Relaxed surfaces of WMg3N4 (Pmn21)

Miller indices refer to the conventional cell with roughly a = 6.7 Å, b = 5.7 Å, c = 16.1 Å. A slab's termination, or an adsorbate's site, needn't be the most stable one. Unless it was free, the lattice is the bulk crystal's, which may come from another functional.

A (010) slab (36 Mg, 48 N and 12 W atoms), relaxed in r2SCAN+rVV10:
96
Lattice="6.6762 0 0 0 16.0934 0 0 0 27.8215" pbc="T T F"
N 3.338 3.384 7.536
N 1.805 14.054 8.28
N 4.871 14.054 8.28
Mg 1.757 16.04 8.338
Mg 4.919 16.04 8.338
Mg 0 13.814 9.025
N 3.338 0.845 9.085
W 3.338 2.771 9.144
W 3.338 13.394 9.087
N 0 0.541 9.23
N 3.338 11.548 9.208
Mg 0 2.634 9.346
N 1.721 3.375 10.046
N 4.956 3.375 10.046
Mg 1.902 10.556 10.124
Mg 4.774 10.556 10.124
N 1.804 8.571 10.23
N 4.872 8.571 10.23
Mg 1.673 5.355 10.264
Mg 5.003 5.355 10.264
N 3.338 14.04 10.884
Mg 0 8.049 11.039
W 3.338 7.965 11.046
Mg 3.338 16.091 11.004
N 3.338 6.078 11.075
N 0 14.236 11.079
W 0 16.083 11.067
N 0 5.983 11.215
N 1.529 0.608 11.932
N 5.147 0.608 11.932
Mg 1.71 13.426 11.941
Mg 4.966 13.426 11.941
Mg 1.681 2.708 12.021
Mg 4.995 2.708 12.021
N 1.532 11.332 12.001
N 5.144 11.332 12.001
N 3.338 8.6 12.835
W 0 10.736 12.909
Mg 3.338 10.692 12.939
N 0 3.508 12.983
W 0 5.373 12.996
Mg 3.338 5.396 13.033
N 0 8.886 12.979
N 3.338 3.299 13.148
Mg 1.673 0.004 13.934
Mg 5.003 0.004 13.934
N 1.522 5.978 13.878
N 5.154 5.978 13.878
Mg 1.665 8.05 13.888
Mg 5.011 8.05 13.888
N 1.816 14.025 13.944
N 4.861 14.025 13.944
N 0 11.346 14.674
N 3.338 0.84 14.842
N 3.338 11.554 14.838
Mg 0 13.443 14.788
W 3.338 13.42 14.825
Mg 0 2.646 14.882
W 3.338 2.689 14.912
N 0 0.554 14.987
N 1.806 3.286 15.821
N 4.87 3.286 15.821
Mg 1.657 10.755 15.8
Mg 5.019 10.755 15.8
Mg 1.628 5.379 15.881
Mg 5.048 5.379 15.881
N 1.809 8.655 15.89
N 4.867 8.655 15.89
N 3.338 14.03 16.607
N 3.338 6.189 16.743
N 0 14.125 16.746
Mg 3.338 0.002 16.783
Mg 0 8.045 16.818
W 3.338 8.037 16.755
W 0 16.012 16.775
N 0 5.993 16.938
N 1.534 0.524 17.592
N 5.142 0.524 17.592
Mg 1.665 13.401 17.558
Mg 5.011 13.401 17.558
Mg 1.436 2.51 17.698
Mg 5.24 2.51 17.698
N 1.618 11.422 17.775
N 5.059 11.422 17.775
Mg 3.338 10.68 18.475
N 0 3.502 18.613
N 3.338 8.588 18.591
W 0 5.348 18.735
N 0 8.892 18.737
W 0 10.818 18.678
Mg 3.338 5.767 18.796
N 1.533 6.007 19.542
N 5.143 6.007 19.542
Mg 1.581 7.993 19.484
Mg 5.095 7.993 19.484
N 0 11.43 20.285

A (110) slab (54 Mg, 72 N and 18 W atoms), relaxed in r2SCAN+rVV10:
144
Lattice="8.7979 0 0 0 16.0934 0 0 0 28.4615" pbc="T T F"
Mg 3.241 14.266 7.429
N 3.023 0.206 7.476
N 5.172 14.158 7.845
Mg 4.978 0.221 7.887
N 6.717 3.169 8.229
Mg 6.967 10.991 8.319
N 0.132 0.621 8.549
Mg 8.574 2.621 8.546
N 0.041 11.389 8.519
Mg 0.003 13.428 8.656
N 1.805 14.13 8.833
W 1.821 16.061 8.843
N 1.826 5.967 8.862
Mg 2.02 7.908 8.987
Mg 3.664 5.224 9.177
N 3.864 8.668 9.238
N 3.933 3.301 9.312
Mg 3.784 10.642 9.424
N 5.545 11.569 9.486
W 5.619 13.497 9.508
N 5.667 0.756 9.642
W 5.651 2.675 9.574
Mg 7.524 0.034 9.936
N 7.358 14.013 9.921
N 7.787 5.978 9.968
N 0.659 3.444 10.213
W 0.683 5.327 10.18
Mg 7.695 7.895 10.157
N 0.654 8.88 10.164
W 0.629 10.749 10.187
N 2.448 0.523 10.535
Mg 2.52 2.622 10.576
N 2.336 11.388 10.579
Mg 2.491 13.49 10.659
N 4.471 6.172 10.85
W 4.481 8.019 10.87
N 4.479 14.015 10.87
Mg 4.394 0.021 11.024
Mg 6.348 5.306 11.236
N 6.216 8.689 11.234
N 6.295 3.285 11.276
Mg 6.285 10.759 11.364
N 8.278 11.325 11.529
Mg 8.193 2.683 11.709
Mg 8.156 13.452 11.785
N 8.056 0.552 11.902
N 1.306 5.957 11.866
Mg 1.362 7.997 12.021
Mg 1.244 0.008 12.123
N 3.324 8.632 12.213
N 1.295 14.026 12.253
Mg 3.215 5.346 12.352
N 3.072 3.256 12.548
Mg 3.141 10.728 12.459
Mg 5.066 2.659 12.769
Mg 5.003 13.459 12.83
N 5.159 0.55 12.915
N 5.075 11.376 12.893
Mg 6.929 8.035 13.148
N 6.859 5.959 13.202
N 6.889 14.189 13.23
W 6.903 16.049 13.231
Mg 0.059 5.383 13.405
N 0.106 8.612 13.544
Mg 0.012 10.706 13.498
N 0.193 3.301 13.575
N 1.919 0.831 13.907
W 1.929 2.695 13.893
N 1.871 11.528 13.88
W 1.876 13.4 13.918
Mg 3.85 8.026 14.145
N 3.993 5.966 14.205
N 3.607 14.013 14.257
Mg 3.749 16.073 14.317
W 5.723 5.353 14.544
N 5.728 3.482 14.581
N 5.68 8.878 14.555
W 5.671 10.742 14.569
N 7.493 0.565 14.917
N 7.406 11.347 14.887
Mg 7.588 2.659 14.964
Mg 7.54 13.43 15.056
N 0.71 6.142 15.232
W 0.697 8.003 15.231
N 0.74 14.006 15.259
Mg 0.67 16.082 15.313
N 2.441 8.596 15.546
N 2.524 3.329 15.569
Mg 2.596 5.413 15.632
Mg 2.533 10.706 15.693
N 4.527 11.302 15.914
Mg 4.459 2.682 16.002
Mg 4.385 13.393 16.11
N 4.276 0.585 16.248
N 6.304 5.98 16.209
Mg 6.355 8.055 16.338
Mg 6.238 16.044 16.441
N 8.341 8.598 16.56
N 6.293 14.004 16.596
Mg 8.241 5.405 16.677
Mg 8.204 10.729 16.752
N 8.119 3.278 16.933
Mg 1.315 2.712 17.098
N 1.383 0.642 17.227
N 1.304 11.332 17.185
Mg 1.251 13.353 17.225
Mg 3.206 8.068 17.438
N 3.12 5.968 17.592
N 3.128 14.219 17.612
W 3.119 16.066 17.592
Mg 5.108 5.443 17.802
N 5.263 3.341 17.883
N 5.152 8.569 17.926
Mg 5.08 10.669 17.885
N 6.941 11.491 18.248
N 6.945 0.833 18.297
W 6.97 2.703 18.274
W 6.916 13.374 18.282
Mg 8.702 15.942 18.304
N 0.241 5.967 18.54
Mg 0.075 8.08 18.526
N 8.61 14.024 18.493
N 1.932 8.803 18.819
W 1.948 10.722 18.888
Mg 3.815 2.595 19.037
N 2.054 3.523 18.976
W 1.98 5.451 18.954
N 3.666 11.348 19.149
N 3.736 0.621 19.223
Mg 3.935 13.271 19.284
Mg 5.579 15.955 19.475
N 5.794 6.083 19.628
W 5.779 8.014 19.619
N 5.774 14.013 19.6
Mg 7.596 5.381 19.806
N 7.558 3.342 19.943
N 7.467 8.668 19.912
Mg 7.823 10.667 19.916
Mg 0.633 2.944 20.143
N 0.882 11.215 20.233
N 2.427 6.112 20.617
Mg 2.622 8.268 20.575
Mg 4.358 6.219 21.032
N 4.576 8.253 20.986

A (103) slab (54 Mg, 72 N and 18 W atoms), relaxed in r2SCAN+rVV10 with the first 54 atoms held:
144
Lattice="5.7299 0 0 0 25.6931 0 0 0 27.3019" pbc="T T F"
Mg 0.986 1.668 11.568
Mg 4.759 5.96 11.556
Mg 2.849 10.245 11.552
Mg 4.744 14.514 11.568
Mg 0.97 18.806 11.556
Mg 2.881 23.092 11.552
N 2.924 1.181 12.174
N 0.974 5.455 12.184
N 4.761 9.72 12.206
N 2.806 14.027 12.174
N 4.756 18.302 12.184
N 0.969 22.566 12.206
Mg 3.857 2.969 12.627
Mg 1.902 7.272 12.596
Mg 5.663 11.544 12.596
Mg 1.873 15.816 12.627
Mg 3.828 20.119 12.596
Mg 0.067 24.39 12.596
N 1.925 11.285 13.129
N 3.805 24.132 13.129
N 0.114 2.703 13.166
N 3.884 6.977 13.174
N 5.616 15.549 13.166
N 1.846 19.823 13.174
W 2.922 0.018 13.622
W 0.987 4.284 13.641
W 2.808 12.864 13.622
W 4.743 17.131 13.641
W 4.767 8.553 13.658
W 0.963 21.4 13.658
N 2.752 3.908 14.11
N 0.811 8.185 14.116
N 4.573 12.482 14.098
N 2.978 16.754 14.11
N 4.919 21.032 14.116
N 1.157 25.328 14.098
Mg 0.067 1.304 14.69
Mg 3.857 5.557 14.707
Mg 1.902 9.866 14.68
Mg 5.663 14.15 14.69
Mg 1.873 18.404 14.707
Mg 3.828 22.712 14.68
N 3.805 0.839 15.057
N 0.114 5.089 15.083
N 3.884 9.365 15.093
N 1.925 13.685 15.057
N 5.616 17.936 15.083
N 1.846 22.211 15.093
Mg 2.881 2.603 15.733
Mg 4.759 11.164 15.738
Mg 2.849 15.45 15.733
Mg 0.97 24.01 15.738
Mg 0.986 6.872 15.75
Mg 4.744 19.718 15.75
Mg 2.957 5.159 7.632
Mg 0.837 13.689 7.652
N 4.759 4.572 7.94
N 4.75 13.138 7.949
N 3.09 21.622 7.934
N 2.762 8.588 7.994
N 0.941 17.151 8.025
Mg 1.125 21.855 7.966
N 1.024 0.097 8.051
Mg 0.096 18.834 8.55
Mg 1.818 1.789 8.605
Mg 5.667 6.24 8.599
Mg 3.853 14.811 8.61
Mg 3.869 23.348 8.607
Mg 1.942 10.234 8.718
N 3.762 1.888 9.047
N 1.857 5.965 9.001
N 5.717 10.443 9.008
N 1.929 14.531 9.01
N 0.069 23.114 8.977
N 3.926 18.925 9.054
W 4.742 3.367 9.411
W 4.757 11.925 9.404
W 3.031 20.466 9.386
W 2.789 7.593 9.457
W 0.983 16.146 9.485
W 0.998 24.728 9.46
N 1.136 20.205 9.661
N 0.787 2.95 9.907
N 4.592 7.257 9.936
N 2.985 11.503 9.899
N 2.799 24.376 9.948
N 4.915 15.812 9.974
Mg 3.902 0.371 10.471
Mg 1.904 4.568 10.546
Mg 5.608 8.963 10.451
Mg 3.804 17.487 10.49
Mg 1.869 13.112 10.561
Mg 0.036 21.771 10.563
N 1.896 8.534 10.839
N 3.913 4.179 10.899
N 5.588 12.742 10.891
N 1.836 17.04 10.918
N 3.787 21.323 10.887
N 0.132 25.581 10.911
N 2.934 6.412 16.32
N 1.024 2.051 16.407
N 4.752 14.938 16.416
N 2.776 19.221 16.373
N 4.761 23.511 16.394
N 0.884 10.604 16.467
Mg 0.166 3.874 16.802
Mg 3.804 8.175 16.764
Mg 1.844 12.412 16.76
Mg 5.685 16.753 16.775
Mg 1.868 20.997 16.808
Mg 3.796 25.322 16.762
N 3.896 3.703 17.319
N 0.121 7.817 17.335
N 3.841 12.225 17.321
N 1.933 16.424 17.321
N 5.595 20.763 17.366
N 1.83 24.96 17.369
W 3.018 5.31 17.832
W 2.784 18.054 17.833
W 0.976 0.889 17.874
W 0.859 9.41 17.938
W 4.786 13.761 17.869
W 4.683 22.337 17.865
N 1.305 4.848 18.225
N 0.802 13.393 18.238
N 2.939 21.998 18.235
N 4.845 0.635 18.345
N 4.625 17.748 18.345
N 2.67 9.189 18.423
Mg 2.055 14.858 18.608
Mg 3.646 2.24 18.697
Mg 0.092 6.267 18.672
Mg 3.851 10.835 18.724
Mg 1.667 23.426 18.666
Mg 0.06 19.345 18.758
N 3.905 6.277 19.189
N 1.863 18.699 19.215
N 1.896 1.514 19.267
N 5.441 9.794 19.343
N 3.909 14.559 19.34
N 5.529 23.141 19.35
Mg 4.012 8.239 19.562
Mg 4.544 16.342 19.662
Mg 4.847 24.916 19.657

A (010) slab (54 Mg, 72 N and 18 W atoms), relaxed in r2SCAN+rVV10 with the first 70 atoms held:
144
Lattice="6.6762 0 0 0 16.0934 0 0 0 33.5514" pbc="T T F"
N 0 3.491 12.937
W 0 5.361 12.924
Mg 3.338 5.384 12.925
N 0 8.885 12.942
W 0 10.747 12.948
Mg 3.338 10.733 12.94
N 3.338 3.288 13.1
N 1.531 5.981 13.797
N 5.146 5.981 13.797
Mg 1.666 8.046 13.844
Mg 5.01 8.046 13.844
Mg 1.672 -0.001 13.978
Mg 5.004 -0.001 13.978
N 1.807 14.028 14.025
N 4.869 14.028 14.025
N 0 11.334 14.722
N 3.338 0.838 14.88
Mg 0 2.686 14.881
W 3.338 2.7 14.874
N 3.338 11.538 14.884
Mg 0 13.431 14.897
W 3.338 13.408 14.897
N 0 0.582 15.067
N 1.806 3.311 15.757
N 4.87 3.311 15.757
Mg 1.66 5.395 15.783
Mg 5.016 5.395 15.783
N 1.799 8.623 15.836
N 4.877 8.623 15.836
Mg 1.663 10.721 15.813
Mg 5.013 10.721 15.813
N 3.338 6.162 16.717
W 3.338 8.019 16.718
N 3.338 14.009 16.663
Mg 3.338 -0.001 16.792
Mg 0 8.045 16.759
N 0 14.208 16.835
W 0 16.065 16.833
N 0 5.962 16.889
N 1.539 0.576 17.715
N 5.137 0.576 17.715
Mg 1.675 2.675 17.739
Mg 5.002 2.675 17.739
N 1.532 11.357 17.794
N 5.145 11.357 17.794
Mg 1.678 13.442 17.768
Mg 4.998 13.442 17.768
N 3.338 8.629 18.484
N 0 3.491 18.667
W 0 5.361 18.654
Mg 3.338 5.384 18.654
N 0 8.885 18.671
W 0 10.747 18.677
Mg 3.338 10.733 18.67
N 3.338 3.288 18.83
N 1.531 5.981 19.526
N 5.146 5.981 19.526
Mg 1.666 8.046 19.574
Mg 5.01 8.046 19.574
Mg 1.672 -0.001 19.708
Mg 5.004 -0.001 19.708
N 1.807 14.028 19.755
N 4.869 14.028 19.755
N 0 11.334 20.452
N 3.338 0.838 20.61
Mg 0 2.686 20.611
W 3.338 2.7 20.604
N 3.338 11.538 20.614
Mg 0 13.431 20.627
W 3.338 13.408 20.627
N 3.338 3.316 7.506
N 1.802 14.046 8.328
N 4.874 14.046 8.328
Mg 1.755 16.028 8.369
Mg 4.921 16.028 8.369
N 3.338 0.822 9.124
W 3.338 2.746 9.13
W 3.338 13.399 9.142
Mg 0 13.807 9.076
N 0 0.53 9.263
Mg 0 2.62 9.334
N 3.338 11.559 9.254
N 1.721 3.366 10.02
N 4.955 3.366 10.02
Mg 1.675 5.351 10.2
Mg 5.001 5.351 10.2
N 1.801 8.596 10.198
N 4.875 8.596 10.198
Mg 1.892 10.58 10.157
Mg 4.784 10.58 10.157
N 3.338 14.039 10.943
N 3.338 6.091 10.994
W 3.338 7.983 11.002
Mg 0 8.056 11.001
Mg 3.338 16.085 11.047
N 0 5.975 11.147
N 0 14.236 11.127
W 0 16.079 11.103
N 1.528 0.598 11.974
N 5.148 0.598 11.974
Mg 1.681 2.697 11.996
Mg 4.995 2.697 11.996
N 1.525 11.356 12.038
N 5.151 11.356 12.038
Mg 1.707 13.445 12.012
Mg 4.97 13.445 12.012
N 3.338 8.618 12.789
N 0 0.571 20.763
N 1.813 3.309 21.513
N 4.863 3.309 21.513
Mg 1.632 5.398 21.54
Mg 5.045 5.398 21.54
N 1.81 8.645 21.577
N 4.866 8.645 21.577
Mg 1.657 10.744 21.555
Mg 5.019 10.744 21.555
N 3.338 6.189 22.425
W 3.338 8.033 22.449
N 3.338 14.022 22.405
Mg 0 8.039 22.504
W 0 16.03 22.549
Mg 3.338 0.01 22.55
N 0 5.992 22.608
N 0 14.138 22.557
N 1.537 0.549 23.353
N 5.139 0.549 23.353
Mg 1.446 2.533 23.394
Mg 5.23 2.533 23.394
Mg 1.663 13.397 23.352
Mg 5.013 13.397 23.352
N 1.617 11.413 23.532
N 5.059 11.413 23.532
Mg 3.338 10.666 24.217
N 0 3.512 24.298
N 3.338 8.576 24.288
W 0 5.353 24.41
N 0 8.868 24.428
W 0 10.793 24.421
Mg 3.338 5.76 24.476
N 1.536 5.999 25.223
N 5.141 5.999 25.223
Mg 1.583 7.981 25.183
Mg 5.093 7.981 25.183
N 0 11.363 26.045
